Relaxed point defects in MgSiO3 (C2/c)

Each is one defect in a periodic cell, named by the atoms that it adds and removes. Nearby atoms may have rearranged, and its site needn't be the most stable one. Unless it was free, the lattice is the bulk crystal's, which may come from another functional.

One interstitial He atom (HeMg4O12Si4), relaxed in r2SCAN with the lattice free:
21
Lattice="-1.9596 -0.0383 4.9585 4.945 -4.4002 -0.0681 9.9977 0.1248 -0.1603" pbc="T T T"
He 6.029 -1.488 0.222
O 3.274 -0.289 0.435
O 10.916 -2.047 0.532
O 5.803 -3.659 0.647
Si 11.597 -3.458 0.792
Mg 9.437 -0.812 1.005
Mg 4.389 -2.199 1.07
Si 7.29 -3.67 1.292
O 13.101 -3.531 1.387
O 8.055 -2.278 1.518
O 5.704 0.042 1.83
O 7.207 -4.247 2.844
O 4.85 -2.057 3.008
O -0.168 -0.843 3.2
Si 5.628 -0.68 3.297
Mg 8.501 -2.226 3.497
Mg 3.492 -3.581 3.569
Si 1.331 -0.862 3.812
O 7.107 -0.795 3.943
O 2.033 -2.279 4.024
O 9.674 -4.056 4.179
